Relaxed structures from a DFT study of interstitial H near the interface of amorphous SiO2 on amorphous InGaZnO4

They can include metastable forms and reference structures, such as a clean host or a free molecule. Learned potentials proposed many of the starting structures, and made any amorphous part.

A periodic cell (Ga20HIn20O150Si35Zn20, charge +1), relaxed in r2SCAN:
246
Lattice="11 0 0 0 11 0 0 0 26.3236" pbc="T T T"
O 4.806 10.266 0.017
Si 9.323 10.008 0.082
O 7.635 9.912 0.172
O 9.773 0.502 0.317
O 6.821 1.839 0.381
O 4.762 3.723 0.536
O 1.54 7.479 0.53
Ga 6.313 0.12 0.738
O 2.219 2.552 0.717
Zn 0.429 5.826 0.721
Zn 8.902 2.044 0.806
O 2.161 10.478 0.805
In 5.429 5.738 0.889
O 9.531 6.072 0.975
O 6.673 7.391 1.085
O 10.001 9.019 1.193
In 8.609 7.577 1.948
Zn 2.958 3.914 2.047
Ga 0.916 8.696 1.955
In 1.93 1.022 2.199
O 9.024 3.276 2.201
O 1.046 4.736 2.243
O 6.069 10.765 2.493
O 4.304 5.382 2.646
O 2.708 8.456 2.841
Zn 4.629 9.374 2.751
Ga 10.681 3.615 2.914
O 10.937 7.449 3.103
O 0.746 10.24 3.132
O 0.382 1.968 3.234
O 5.993 2.841 3.151
O 3.527 10.934 3.334
O 3.101 2.538 3.459
Zn 7.851 2.521 3.549
Zn 3.663 6.978 3.733
O 8.151 8.555 3.701
Ga 5.561 4.514 3.784
O 7.026 5.627 3.919
Zn 7.408 10.299 3.9
In 5.049 1.205 4.023
Zn 0.76 5.91 4.026
O 8.565 0.834 4.236
Ga 2.252 9.859 4.166
O 5.138 8.192 4.262
O 10.346 4.506 4.54
In 10.652 0.613 4.667
In 9.954 8.191 4.814
O 2.44 6.126 4.934
Zn 6.827 7.397 4.913
Ga 2.583 2.218 5.214
O 6.147 10.871 5.285
O 1.762 0.569 5.386
O 4.777 4.58 5.446
In 8.378 4.945 5.437
O 7.301 3.132 5.556
O 2.68 9.014 5.707
O 10.627 9.836 5.771
O 4.288 1.903 5.923
O 8.601 6.965 5.866
Zn 5.02 9.298 5.989
O 0.214 6.981 6.085
O 10.127 1.853 6.322
O 1.878 3.575 6.283
Ga 3.178 4.993 6.3
In 7.952 1.243 6.391
Zn 10.881 3.647 6.396
Ga 1.91 7.539 6.524
Ga 5.632 3.497 6.741
O 6.223 7.933 6.948
O 9.463 4.775 7.305
In 2.009 10.489 7.26
O 3.045 6.408 7.446
O 8.203 10.472 7.427
Ga 10.031 6.62 7.516
O 6.153 1.824 7.618
O 6.626 4.904 7.621
O 4.249 10.142 7.589
Ga 4.523 0.959 7.688
Zn 10.068 9.812 7.651
O 4.019 3.915 7.903
Ga 7.533 8.821 7.893
O 2.752 1.282 8.17
O 1.561 8.614 8.159
O 9.235 8.113 8.285
Zn 10.369 1.65 8.377
Zn 5.669 6.603 8.372
O 8.502 2.221 8.458
Ga 2.404 3.045 8.455
O 0.336 10.995 8.473
Ga 7.966 4.029 8.618
O 0.56 3.255 8.737
O 0.388 6.142 8.768
Ga 6.82 1.476 9.428
In 2.292 6.973 9.405
O 4.357 7.636 9.493
O 6.857 9.107 9.597
O 5.032 0.722 9.69
Ga 10.78 4.676 9.668
In 4.772 9.613 9.767
O 6.627 3.31 9.923
Zn 4.841 4.114 9.86
O 8.947 4.921 9.926
Zn 0.928 9.666 10
O 3.13 3.042 10.243
O 6.276 6.1 10.41
O 3.481 5.563 10.579
O 2.844 10.13 10.736
O 7.671 0.707 10.862
In 8.366 9.638 10.921
O 10.309 10.355 10.85
In 3.141 1.136 10.986
O 1.383 8.017 11.079
Ga 7.923 5.859 11.216
O 0.536 4.987 11.325
Ga 4.777 6.739 11.316
O 9.766 2.542 11.408
Zn 2.362 4.276 11.532
O 8.954 7.319 11.657
Ga 10.571 0.92 11.825
In 7.737 2.667 11.829
O 1.27 1.625 11.96
O 4.768 8.518 12.026
O 5.701 2.521 12.344
In 0.136 6.926 12.345
Zn 10.565 3.857 12.613
O 7.604 4.659 12.581
In 2.696 8.946 12.724
O 7.579 9.492 12.843
O 3.597 1.12 13.061
O 4.569 5.738 13.07
O 9.918 0.08 13.404
O 2.186 6.882 13.379
Si 5.104 1.549 13.535
O 2.455 4.183 13.459
Ga 5.756 9.211 13.522
O 10.229 5.522 13.64
Zn 8.508 7.904 13.555
O 5.927 0.148 13.655
O 10.403 8.413 13.682
O 1.366 10.187 13.737
Zn 7.905 0.22 13.751
In 5.953 4.236 13.895
Si 3.115 5.641 13.888
In 1.895 2.047 13.99
O 8.21 2.125 14.011
O 10.852 2.707 14.138
Si 10.833 9.909 14.129
O 6.625 7.755 14.386
O 4.072 9.225 14.494
O 5.094 2.547 14.78
Si 9.462 2.574 14.974
Si 9.755 5.482 15.186
O 8.644 6.673 15.402
O 9.093 4.054 15.54
O 6.355 5.305 15.541
O 3.418 5.664 15.478
Si 6.988 6.743 15.616
O 10.377 10.05 15.695
O 2.082 2.036 15.973
O 0.033 5.735 16.127
Si 4.041 9.699 16.062
O 9.717 1.572 16.213
O 5.373 10.591 16.267
O 7.894 10.78 16.423
O 2.732 10.532 16.482
Si 9.499 0.027 16.632
Si 3.587 5.125 17
O 6.635 7.424 17.036
Si 2.458 1.012 17.129
O 4.391 3.749 17.052
O 4.194 8.464 17.08
Si 6.513 0.189 17.215
O 6.312 1.787 17.373
O 2.087 4.948 17.618
Si 0.584 5.54 17.619
Si 4.96 2.528 17.91
Si 5.24 7.512 17.859
O 3.784 1.421 17.991
O 4.438 6.121 17.963
O 1.266 0.926 18.223
O 9.9 10.781 18.169
O 0.597 7.016 18.293
O 10.577 4.586 18.473
O 6.495 10.536 18.702
Si 10.904 0.719 19.033
O 10.077 2.094 19.274
O 5.71 8.091 19.312
O 5.358 3.092 19.392
O 2.625 8.183 19.59
Si 10.326 3.608 19.728
Si 1.208 7.406 19.72
Si 5.894 9.614 19.875
O 4.388 10.021 20.344
O 0.227 0.039 20.458
O 3.094 3.896 20.455
O 0.203 8.387 20.526
Si 4.688 3.843 20.632
O 1.469 6.055 20.564
O 0.609 3.581 20.695
O 9.082 4.134 20.67
O 5.154 5.39 20.803
Si 3.349 8.9 20.856
Si 1.789 4.574 21.09
O 6.786 9.745 21.218
Si 0.613 9.745 21.326
O 4.052 7.726 21.748
O 2.192 9.66 21.695
O 5.03 3.054 22.006
Si 4.986 6.439 22.016
Si 8.83 3.97 22.248
O 6.494 6.923 22.307
O 7.612 2.969 22.58
O 1.924 4.705 22.7
O 10.832 9.821 22.724
Si 6.763 10.329 22.744
O 6.083 0.801 22.793
O 8.903 8.024 22.789
Si 6.133 2.393 22.957
O 10.175 3.415 22.972
O 8.542 5.394 23.038
O 8.334 10.59 23.142
Si 7.832 6.886 23.154
O 4.376 5.62 23.311
Si 9.442 9.441 23.401
O 6.085 9.326 23.791
Si 2.946 5.08 23.882
O 5.833 2.794 24.5
Si 10.634 3.333 24.511
H 8.774 2.069 24.643
O 2.324 6.328 24.735
O 0.862 2.344 24.752
O 3.054 3.722 24.779
O 7.525 6.947 24.757
O 9.696 9.313 24.986
O 3.087 0.937 25.128
O 2.845 9.074 25.093
O 9.193 2.748 25.195
O 10.717 4.748 25.294
Si 2.357 2.387 25.429
In 8.705 5.403 25.584
In 6.14 8.447 25.62
Si 2.743 7.559 25.718
Si 3.197 10.475 25.891
Si 6.047 3.158 26.059
O 7.01 4.478 26.228
O 4.298 7.237 26.18

A periodic cell (Ga20HIn20O150Si35Zn20, charge -1), relaxed in r2SCAN:
246
Lattice="11 0 0 0 11 0 0 0 26.3236" pbc="T T T"
O 6.849 4.486 0.025
Si 9.406 10.043 0.096
O 9.891 0.53 0.321
O 6.755 1.822 0.323
O 7.766 9.933 0.288
Zn 8.884 2.09 0.473
O 4.623 3.656 0.579
Zn 0.426 5.791 0.615
O 1.546 7.43 0.573
O 2.04 2.542 0.719
O 5.123 9.915 0.702
O 1.68 10.347 0.753
In 5.424 5.743 0.941
Ga 6.472 0.106 0.954
O 9.547 6 1.128
O 6.769 7.323 1.174
O 10.062 9.014 1.187
Zn 2.992 3.897 1.934
Ga 0.885 8.78 1.905
In 8.679 7.6 2.045
In 1.83 0.986 2.126
O 9.107 3.066 2.13
O 1.052 4.746 2.223
Zn 4.477 9.266 2.378
O 6.633 0.427 2.732
O 4.312 5.413 2.681
O 2.613 8.479 2.837
Ga 10.675 3.606 2.877
O 10.869 7.535 3.15
O 3.563 10.931 3.091
Zn 7.827 2.167 3.237
O 6.092 3.022 3.218
O 0.737 10.311 3.214
O 3.16 2.535 3.338
O 0.525 2.067 3.42
Zn 3.64 7.012 3.683
In 4.991 1.336 3.797
Ga 5.626 4.646 3.833
O 8.162 8.69 3.799
O 7.109 5.746 3.917
Zn 0.766 5.959 3.9
O 5.129 8.253 4.066
Ga 2.33 9.93 4.129
Zn 7.309 10.368 4.26
O 8.6 0.86 4.513
O 10.343 4.559 4.493
In 10.722 0.639 4.736
O 2.406 6.208 4.912
Zn 6.824 7.471 4.852
In 9.976 8.291 4.89
Ga 2.578 2.307 5.081
O 1.958 0.582 5.342
In 8.428 4.994 5.396
O 5.704 10.911 5.361
O 4.87 4.837 5.503
O 4.394 2.182 5.728
O 2.739 9.035 5.68
O 7.288 3.268 5.78
O 8.631 7.019 5.939
Zn 4.841 9.116 5.895
O 10.835 9.868 5.867
O 0.211 7.035 6.13
O 1.924 3.651 6.163
Zn 10.954 3.765 6.336
Ga 3.191 5.064 6.253
O 10.323 1.932 6.383
In 8.139 1.471 6.541
Ga 1.903 7.589 6.503
Ga 5.64 3.592 6.755
O 6.205 7.926 6.853
Ga 4.739 0.784 6.976
O 8.243 10.44 7.115
O 9.505 4.82 7.315
In 2.054 10.54 7.267
O 3.029 6.453 7.429
Ga 10.008 6.685 7.531
O 4.306 10.088 7.592
O 6.155 1.725 7.697
Ga 7.536 8.86 7.745
Zn 10.09 9.911 7.68
O 6.604 4.958 7.784
O 3.033 1.286 7.909
O 4.052 3.989 7.889
O 1.624 8.664 8.182
O 9.231 8.208 8.32
Zn 10.511 1.76 8.422
Ga 2.57 2.95 8.436
Zn 5.699 6.642 8.366
O 0.406 0.064 8.513
O 8.625 2.282 8.481
Ga 7.997 4.033 8.624
O 0.733 3.306 8.735
O 0.364 6.221 8.815
In 2.321 6.964 9.391
O 6.852 9.185 9.441
Ga 6.599 1.419 9.531
O 4.394 7.622 9.507
Ga 10.844 4.688 9.638
In 4.733 9.625 9.687
Zn 4.885 4.15 9.812
O 6.635 3.273 9.941
O 8.999 4.859 9.965
Zn 0.976 9.633 9.992
O 5.04 0.608 10.111
O 3.212 2.972 10.241
O 6.33 6.127 10.468
O 3.523 5.542 10.574
O 7.754 0.709 10.796
In 8.38 9.605 10.772
O 2.81 10.095 10.779
O 10.341 10.29 10.837
In 3.227 1.09 11.093
O 1.417 7.959 11.092
Ga 7.976 5.833 11.226
O 0.589 4.941 11.32
Ga 4.808 6.721 11.335
O 9.85 2.485 11.404
Zn 2.413 4.222 11.496
O 9.021 7.285 11.633
Ga 10.635 0.855 11.803
In 7.809 2.665 11.765
O 1.328 1.568 12.005
O 4.764 8.467 12.075
In 0.165 6.872 12.338
O 5.789 2.481 12.401
Zn 10.632 3.803 12.606
O 7.665 4.626 12.586
In 2.711 8.899 12.726
O 7.562 9.453 12.688
O 4.605 5.694 13.084
O 3.663 1.11 13.17
O 9.966 0.025 13.383
O 2.493 4.139 13.442
O 2.213 6.834 13.399
Zn 7.956 0.192 13.533
Zn 8.529 7.927 13.484
Ga 5.777 9.196 13.517
Si 5.188 1.525 13.602
O 10.245 5.469 13.628
O 5.995 0.108 13.711
O 10.419 8.358 13.688
O 1.392 10.112 13.789
O 8.264 2.068 13.949
In 6.026 4.21 13.899
Si 3.149 5.594 13.891
In 1.935 2.038 14.022
Si 10.848 9.852 14.141
O 10.89 2.673 14.161
O 6.74 7.816 14.421
O 4.112 9.212 14.529
O 5.21 2.53 14.841
Si 9.477 2.514 14.951
Si 9.769 5.417 15.173
O 8.695 6.621 15.449
O 9.076 3.993 15.504
O 6.358 5.349 15.518
O 3.434 5.612 15.486
Si 7.05 6.757 15.635
O 10.335 9.992 15.689
O 2.141 2.042 16.001
O 0.073 5.605 16.098
Si 4.072 9.693 16.092
O 9.704 1.511 16.196
O 5.382 10.606 16.329
O 2.754 10.524 16.508
O 7.894 10.718 16.576
Si 9.495 10.974 16.656
Si 3.616 5.105 17.017
O 4.425 3.731 17.079
O 6.671 7.424 17.059
O 4.224 8.457 17.112
Si 2.497 1.008 17.152
Si 6.512 0.171 17.314
O 6.344 1.776 17.458
O 2.119 4.941 17.642
Si 0.592 5.468 17.608
Si 5.273 7.502 17.885
O 3.813 1.409 18.029
Si 4.984 2.523 17.964
O 4.477 6.106 17.966
O 1.297 0.946 18.233
O 0.532 6.962 18.243
O 9.982 10.725 18.167
O 10.603 4.505 18.461
O 6.42 10.536 18.807
Si 10.94 0.699 19.036
O 10.072 2.044 19.264
O 5.72 8.066 19.349
O 5.34 3.101 19.441
O 2.538 8.089 19.584
Si 10.33 3.554 19.741
Si 1.091 7.365 19.69
Si 5.818 9.584 19.96
O 3.103 4.066 20.449
O 0.09 8.397 20.431
O 4.276 9.923 20.356
O 0.285 0.035 20.457
O 9.075 4.084 20.636
O 1.26 6.028 20.574
O 0.638 3.503 20.681
Si 4.681 3.856 20.689
O 5.286 5.349 20.901
Si 3.258 8.783 20.867
Si 1.734 4.586 21.105
Si 0.539 9.697 21.303
O 6.639 9.733 21.336
O 3.952 7.599 21.737
O 2.098 9.516 21.723
O 4.904 2.986 22.03
Si 4.965 6.392 22.097
Si 8.745 3.972 22.221
O 7.497 2.985 22.475
O 6.375 7.031 22.488
O 1.873 4.724 22.703
O 10.717 9.79 22.661
O 8.818 8.017 22.835
O 6.009 0.813 22.887
O 8.402 5.412 22.897
Si 6.681 10.341 22.866
Si 6.067 2.411 22.992
O 10.099 3.498 22.966
Si 7.772 6.866 23.239
O 8.269 10.587 23.163
O 4.335 5.523 23.335
Si 9.361 9.433 23.418
Si 2.89 5.033 23.911
O 6.048 9.384 23.974
O 5.753 2.9 24.502
Si 10.486 3.537 24.541
H 0.815 10.469 24.656
O 0.646 2.447 24.795
O 2.944 3.657 24.778
O 2.356 6.293 24.779
O 7.547 6.886 24.851
O 9.69 9.321 24.988
O 2.786 9.017 25.123
O 2.764 0.883 25.169
O 10.812 5.018 25.165
O 9.063 3.235 25.288
Si 2.143 2.386 25.426
Si 2.011 10.429 25.472
In 8.649 5.317 25.77
Si 2.751 7.521 25.776
In 6.183 8.492 25.806
Si 5.935 3.14 26.094
O 4.296 7.219 26.256

A periodic cell (Ga20HIn20O150Si35Zn20, charge -1), relaxed in r2SCAN:
246
Lattice="11 0 0 0 11 0 0 0 26.3236" pbc="T T T"
O 7.715 9.962 0.233
Si 9.376 10.077 0.194
H 0.981 10.592 0.184
O 6.805 1.937 0.411
Zn 8.83 2.215 0.637
O 4.639 3.695 0.587
Zn 0.485 5.735 0.591
O 1.536 7.474 0.583
Ga 6.392 0.19 0.73
O 9.743 0.564 0.683
O 1.974 2.594 0.695
In 5.373 5.796 0.936
O 9.584 6.047 0.958
O 6.702 7.404 1.089
O 10.007 8.97 1.215
O 3.237 10.828 1.32
In 1.062 0.756 1.482
Zn 2.961 3.706 2.03
In 8.605 7.492 1.978
O 9.048 3.372 2.147
Ga 0.804 8.553 2.057
O 1.079 4.768 2.241
O 6.006 10.863 2.462
Zn 4.4 9.599 2.622
O 4.273 5.443 2.673
Ga 10.709 3.629 2.845
O 2.58 8.523 2.877
O 0.428 1.962 3.087
O 6.035 2.951 3.13
O 0.662 10.239 3.101
O 10.816 7.396 3.183
Zn 7.873 2.597 3.445
O 3.294 2.586 3.558
Zn 3.631 7.064 3.729
O 8.118 8.578 3.677
Ga 5.531 4.589 3.789
Zn 7.431 10.359 3.776
O 7.032 5.68 3.889
In 5.068 1.322 3.993
Zn 0.772 5.881 3.984
O 8.581 0.926 4.088
O 5.116 8.236 4.171
Ga 2.176 9.994 4.165
O 3.862 10.66 4.201
O 10.361 4.487 4.518
In 10.619 0.704 4.596
O 2.4 6.183 4.946
Zn 6.759 7.447 4.888
In 9.872 8.226 4.869
Ga 2.596 2.209 5.189
O 6.349 0.036 5.279
O 1.639 0.646 5.408
In 8.384 4.96 5.388
O 4.794 4.681 5.479
O 7.278 3.186 5.574
O 2.253 9.051 5.716
Zn 4.97 9.546 5.705
O 10.195 10 5.755
O 8.526 6.965 5.896
O 4.294 1.968 5.985
O 0.11 7.016 6.139
In 7.918 1.234 6.297
O 10.07 1.916 6.27
O 1.877 3.58 6.272
Ga 3.149 5.009 6.268
Zn 10.878 3.693 6.361
Ga 1.812 7.522 6.556
Ga 5.617 3.511 6.73
O 6.165 8.023 6.895
O 9.436 4.795 7.31
In 1.99 10.512 7.263
O 2.939 6.383 7.461
Ga 9.922 6.661 7.542
O 4.22 10.162 7.452
O 6.168 1.857 7.61
Ga 4.539 0.973 7.669
O 6.579 4.925 7.679
Zn 9.925 9.954 7.682
O 8.012 10.659 7.747
O 4.015 3.958 7.928
Ga 7.432 8.888 7.89
O 2.766 1.277 8.244
Zn 5.616 6.617 8.249
Zn 10.395 1.716 8.299
O 9.158 8.208 8.265
O 1.583 8.641 8.261
O 0.304 0.036 8.437
O 8.546 2.249 8.452
Ga 2.436 3.063 8.463
Ga 7.947 4.02 8.605
O 0.592 3.298 8.735
O 0.286 6.225 8.827
Ga 6.949 1.355 9.312
In 2.262 6.952 9.425
O 4.363 7.577 9.458
O 5.088 0.645 9.63
O 6.795 8.963 9.638
In 4.732 9.569 9.65
Ga 10.758 4.694 9.652
Zn 4.909 4.112 9.845
O 6.658 3.213 9.909
O 8.924 4.891 9.94
Zn 0.924 9.614 9.959
O 3.186 3.038 10.265
O 6.221 5.958 10.475
O 3.411 5.578 10.614
O 2.86 10.091 10.71
O 7.702 0.631 10.844
O 10.311 10.272 10.824
In 3.171 1.1 10.915
In 8.359 9.551 10.861
O 1.384 7.997 11.129
Ga 7.896 5.8 11.236
O 0.522 4.944 11.323
Ga 4.753 6.698 11.314
O 9.762 2.48 11.4
Zn 2.354 4.236 11.535
O 8.943 7.257 11.663
Ga 10.57 0.855 11.77
In 7.72 2.618 11.753
O 1.276 1.549 11.912
O 4.742 8.448 12.043
O 5.708 2.482 12.346
In 0.146 6.873 12.357
Zn 10.536 3.808 12.59
O 7.641 4.585 12.605
In 2.695 8.909 12.713
O 7.574 9.434 12.802
O 3.601 1.075 13.02
O 4.565 5.67 13.088
O 9.934 0.03 13.375
O 2.185 6.834 13.409
Si 5.101 1.498 13.518
O 2.442 4.132 13.469
Zn 8.512 7.871 13.542
Ga 5.758 9.162 13.496
O 5.928 0.097 13.623
Zn 7.912 0.187 13.626
O 10.249 5.47 13.649
O 10.405 8.369 13.694
O 1.376 10.145 13.757
In 1.888 1.98 13.942
In 5.963 4.172 13.883
Si 3.112 5.586 13.898
O 8.212 2.064 13.997
O 10.854 2.659 14.118
Si 10.836 9.87 14.125
O 6.643 7.726 14.396
O 4.086 9.194 14.498
O 5.09 2.485 14.775
Si 9.462 2.519 14.949
Si 9.761 5.422 15.186
O 8.656 6.616 15.403
O 9.089 3.996 15.524
O 6.356 5.261 15.525
O 3.414 5.624 15.492
Si 7.002 6.692 15.607
O 10.376 10.021 15.693
O 2.112 1.981 15.929
O 0.032 5.662 16.144
Si 4.071 9.677 16.058
O 9.734 1.541 16.206
O 5.385 10.599 16.25
O 2.752 10.488 16.497
O 7.909 10.756 16.454
Si 9.512 0.002 16.638
Si 3.596 5.103 17.015
O 6.668 7.362 17.039
Si 2.48 0.983 17.106
O 4.407 3.731 17.069
O 4.253 8.451 17.082
Si 6.523 0.184 17.21
O 6.326 1.781 17.387
O 2.099 4.927 17.641
Si 0.592 5.511 17.637
Si 4.969 2.51 17.932
Si 5.278 7.483 17.865
O 3.796 1.398 17.98
O 4.452 6.105 17.971
O 1.284 0.92 18.197
O 9.933 10.771 18.176
O 0.607 7.015 18.257
O 10.601 4.575 18.521
O 6.488 10.522 18.687
Si 10.943 0.709 19.038
O 10.127 2.083 19.297
O 5.762 8.067 19.309
O 5.345 3.059 19.42
O 2.651 8.141 19.572
Si 1.21 7.406 19.69
Si 10.357 3.595 19.784
Si 5.922 9.597 19.872
O 4.408 9.976 20.33
O 0.304 0.034 20.455
O 3.122 3.965 20.475
O 1.42 6.053 20.53
O 0.219 8.408 20.486
O 0.651 3.576 20.741
Si 4.708 3.812 20.684
O 9.097 4.099 20.695
Si 3.389 8.839 20.844
O 5.263 5.326 20.877
Si 1.804 4.612 21.118
O 6.826 9.777 21.188
Si 0.662 9.732 21.327
O 4.11 7.667 21.717
O 2.239 9.595 21.69
O 4.978 2.962 22.031
Si 5.072 6.41 22.063
Si 8.826 3.975 22.288
O 6.565 6.929 22.347
O 7.539 3.053 22.577
O 1.96 4.836 22.706
O 10.916 9.807 22.736
Si 6.859 10.338 22.73
O 6.136 0.786 22.855
O 8.983 8.06 22.913
Si 6.122 2.387 23.011
O 10.164 3.42 22.997
O 8.597 5.431 23.018
O 8.435 10.638 23.038
Si 7.901 6.908 23.222
O 4.423 5.629 23.358
Si 9.516 9.515 23.442
O 6.295 9.24 23.739
Si 2.942 5.209 23.926
O 5.751 2.81 24.531
Si 10.625 3.447 24.554
O 0.825 2.37 24.706
O 2.409 6.547 24.7
O 2.971 3.856 24.839
O 7.601 6.911 24.819
O 9.783 9.574 25.03
O 3.102 1.047 25.229
O 10.96 4.933 25.152
O 9.212 3.153 25.341
Si 2.29 2.476 25.433
O 2.839 9.278 25.402
In 8.712 5.256 25.64
In 6.263 8.476 25.634
Si 2.763 7.693 25.82
O 5.126 10.393 25.971
Si 5.944 3.199 26.093
Si 3.489 10.66 26.056
O 6.845 4.563 26.247
O 4.314 7.348 26.26

A periodic cell (Ga20HIn20O150Si35Zn20, charge -1), relaxed in r2SCAN:
246
Lattice="11 0 0 0 11 0 0 0 26.3236" pbc="T T T"
O 6.881 4.564 0.005
O 4.7 10.341 0.144
Si 9.298 10.071 0.176
O 7.591 9.991 0.278
O 6.716 1.919 0.429
O 9.747 0.545 0.53
O 1.532 7.505 0.525
Zn 8.847 2.159 0.567
O 4.639 3.772 0.565
Zn 0.422 5.82 0.583
O 2.158 2.544 0.73
Ga 6.255 0.191 0.758
O 2.052 10.462 0.817
In 5.391 5.828 0.89
O 9.514 6.042 0.996
O 6.606 7.507 1.174
O 9.975 9.07 1.305
In 8.587 7.578 1.906
Ga 0.892 8.744 1.908
Zn 3.009 3.904 1.967
In 1.889 1.033 2.195
O 9.061 3.232 2.177
O 1.06 4.755 2.196
O 6.047 10.825 2.532
O 4.316 5.429 2.674
Zn 4.609 9.399 2.658
O 2.723 8.48 2.825
Ga 10.693 3.63 2.861
O 10.996 7.482 3.119
O 6.013 2.861 3.183
O 0.735 10.265 3.165
O 3.504 10.956 3.331
O 0.473 2.048 3.362
Zn 7.868 2.479 3.442
O 3.154 2.566 3.443
Zn 3.675 7.016 3.735
O 8.151 8.541 3.709
Ga 5.561 4.534 3.781
O 7.023 5.647 3.934
Zn 0.827 5.91 3.901
Zn 7.408 10.292 3.865
In 5.04 1.218 4.014
Ga 2.258 9.849 4.148
O 8.56 0.835 4.234
O 5.139 8.252 4.258
O 10.367 4.538 4.51
In 10.645 0.612 4.654
In 9.969 8.179 4.793
O 2.439 6.152 4.94
Zn 6.831 7.415 4.89
Ga 2.552 2.221 5.16
O 6.185 10.909 5.304
O 1.749 0.574 5.41
In 8.409 4.94 5.383
O 4.779 4.593 5.455
O 7.293 3.16 5.602
O 2.638 9.02 5.712
O 10.538 9.853 5.783
O 4.253 1.896 5.918
O 8.612 6.954 5.884
Zn 5.045 9.328 5.962
O 0.203 7.011 6.117
O 10.111 1.862 6.313
O 1.873 3.569 6.277
Zn 10.874 3.655 6.322
Ga 3.167 4.986 6.283
In 7.919 1.23 6.35
Ga 1.907 7.527 6.516
Ga 5.648 3.511 6.733
O 6.219 7.94 6.945
O 9.457 4.767 7.303
In 1.989 10.491 7.253
O 3.024 6.388 7.451
Ga 9.996 6.631 7.5
O 8.147 10.521 7.526
O 6.135 1.83 7.614
O 4.252 10.141 7.565
Ga 4.509 0.964 7.653
O 6.594 4.912 7.679
Zn 10.023 9.841 7.657
O 4.011 3.902 7.906
Ga 7.516 8.826 7.898
O 2.751 1.258 8.212
O 1.591 8.622 8.193
Zn 10.367 1.663 8.338
O 9.216 8.127 8.303
Ga 2.404 3.032 8.447
Zn 5.668 6.598 8.367
O 8.497 2.216 8.453
O 0.318 10.996 8.476
Ga 7.969 4.019 8.603
O 0.569 3.248 8.747
O 0.356 6.167 8.784
Ga 6.839 1.442 9.392
In 2.288 6.95 9.404
O 4.359 7.611 9.496
Ga 10.78 4.674 9.647
O 6.834 9.045 9.614
O 5.042 0.695 9.684
In 4.758 9.598 9.723
Zn 4.854 4.09 9.835
O 6.634 3.273 9.929
O 8.948 4.882 9.938
Zn 0.934 9.627 9.977
O 3.14 3.023 10.249
O 6.275 6.068 10.438
O 3.474 5.545 10.581
O 2.852 10.098 10.741
O 7.678 0.66 10.835
In 8.36 9.595 10.903
O 10.317 10.284 10.862
In 3.151 1.108 10.964
O 1.393 7.985 11.1
Ga 7.924 5.813 11.227
O 0.543 4.95 11.315
Ga 4.774 6.709 11.321
O 9.77 2.477 11.41
Zn 2.371 4.247 11.534
O 8.96 7.272 11.666
Ga 10.577 0.858 11.82
In 7.737 2.616 11.804
O 1.275 1.565 11.963
O 4.758 8.466 12.056
O 5.707 2.464 12.343
In 0.142 6.881 12.345
Zn 10.58 3.8 12.587
O 7.608 4.601 12.583
In 2.7 8.91 12.732
O 7.58 9.444 12.834
O 3.6 1.073 13.053
O 4.569 5.683 13.072
O 9.93 0.026 13.412
O 2.19 6.832 13.396
Si 5.106 1.496 13.532
O 2.455 4.132 13.465
Ga 5.756 9.161 13.536
O 10.217 5.466 13.611
Zn 8.519 7.867 13.555
O 5.928 0.094 13.656
O 10.415 8.364 13.702
Zn 7.909 0.16 13.751
O 1.375 10.141 13.769
In 5.956 4.181 13.888
Si 3.119 5.588 13.898
In 1.897 1.982 13.998
O 8.215 2.058 13.99
O 10.857 2.665 14.13
Si 10.839 9.862 14.152
O 6.653 7.726 14.412
O 4.075 9.19 14.519
O 5.098 2.495 14.776
Si 9.46 2.516 14.953
Si 9.758 5.405 15.161
O 8.673 6.613 15.406
O 9.056 3.993 15.497
O 6.37 5.26 15.523
O 3.441 5.608 15.482
Si 7.017 6.689 15.625
O 10.373 10.009 15.714
O 2.066 1.937 15.984
O 0.066 5.569 16.075
Si 4.059 9.654 16.094
O 9.725 1.533 16.201
O 5.374 10.576 16.279
O 7.894 10.757 16.421
O 2.744 10.46 16.548
Si 9.499 10.996 16.65
O 4.432 3.693 17.045
Si 3.616 5.062 17.006
O 6.679 7.344 17.056
O 4.26 8.406 17.082
Si 6.519 0.149 17.241
Si 2.446 0.948 17.174
O 6.309 1.743 17.426
O 2.115 4.839 17.596
Si 0.61 5.429 17.581
Si 5.284 7.449 17.886
O 3.768 1.396 18.022
Si 4.958 2.491 17.961
O 4.467 6.062 17.962
O 0.652 6.943 18.144
O 9.882 10.768 18.188
O 1.25 0.864 18.265
O 10.602 4.524 18.473
O 6.523 10.464 18.702
Si 10.881 0.688 19.091
O 10.069 2.076 19.296
O 5.768 8.029 19.325
O 5.338 3.082 19.428
O 2.673 8.021 19.509
Si 1.195 7.362 19.594
Si 10.341 3.586 19.772
Si 5.89 9.567 19.89
O 0.192 8.431 20.24
O 4.345 9.938 20.218
O 3.123 4.056 20.411
O 0.161 0.02 20.523
O 1.303 6.036 20.509
O 0.662 3.523 20.69
Si 4.7 3.878 20.67
O 9.12 4.162 20.691
Si 3.343 8.8 20.773
O 5.286 5.379 20.859
Si 1.771 4.608 21.075
Si 0.574 9.639 21.267
O 6.684 9.761 21.262
O 2.174 9.568 21.557
O 4.054 7.668 21.707
O 4.93 3.059 22.04
Si 5.041 6.435 22.067
Si 8.809 4.075 22.285
O 6.484 7.005 22.428
O 7.507 3.155 22.54
O 1.929 4.771 22.669
O 10.884 9.426 22.657
O 6.04 0.875 22.784
Si 6.744 10.394 22.781
Si 6.101 2.461 22.981
O 10.138 3.497 23.008
O 8.579 5.536 23.012
O 8.778 8.293 22.964
O 8.275 10.726 23.101
Si 7.882 7.046 23.229
O 4.379 5.6 23.326
Si 9.605 9.874 23.582
Si 2.928 5.097 23.883
O 5.995 9.479 23.879
H 10.29 0.16 24.011
O 5.776 2.878 24.525
Si 10.554 3.474 24.575
O 2.361 6.37 24.728
O 0.737 2.409 24.829
O 2.972 3.728 24.775
O 7.495 6.916 24.839
O 2.977 0.952 25.142
O 2.815 9.117 25.094
O 9.57 9.265 25.138
O 10.889 4.965 25.18
O 9.122 3.205 25.329
Si 2.243 2.408 25.428
In 8.688 5.323 25.586
In 6.233 8.49 25.619
Si 2.738 7.602 25.714
Si 3.123 10.505 25.915
Si 5.95 3.23 26.09
O 4.289 7.318 26.201
